Relaxed structures from a DFT study of the gas-phase reaction MoO2Br2 + SiH3NHSiH3 → MoO(N(SiH3)2)(OH)Br2; second reactant: a molecular model of an imide bridge, surface modeled: silicon nitride

They can include metastable forms and fragments. Learned potentials proposed many of the starting structures.

A free molecule (2 Br, 7 H, 1 Mo, 1 N, 2 O and 2 Si atoms, singlet), relaxed in ωB97X-D3(BJ):
15
pbc="F F F"
Mo -0.475 0.055 -1.375
Br -0.883 -2.349 -0.663
Br 1.123 1.763 -2.103
O -0.245 -0.811 -3.017
H 0.002 -1.737 -3.132
O -1.952 0.771 -1.408
Si -1.026 1.051 1.578
H -1.271 2.438 1.129
H -2.291 0.291 1.68
H -0.308 1.044 2.878
N 0.031 0.241 0.43
Si 1.521 -0.549 0.916
H 2.39 0.499 1.502
H 1.247 -1.615 1.903
H 2.136 -1.092 -0.319

The reactants' complex (2 Br, 7 H, 1 Mo, 1 N, 2 O and 2 Si atoms, singlet), relaxed in ωB97X-D3(BJ):
15
pbc="F F F"
Mo -0.177 0.239 -1.834
Br 0.048 0.512 -4.229
Br 0.583 -2.128 -2.079
O 0.762 1.491 -1.248
O -1.788 0.584 -1.57
Si -1.366 0.382 1.27
H -2.677 -0.202 0.928
H -1.254 1.818 0.96
H -1.065 0.148 2.707
N -0.113 -0.486 0.328
H -0.328 -1.48 0.276
Si 1.54 -0.263 0.978
H 2.547 -0.451 -0.082
H 1.564 1.104 1.541
H 1.722 -1.266 2.055
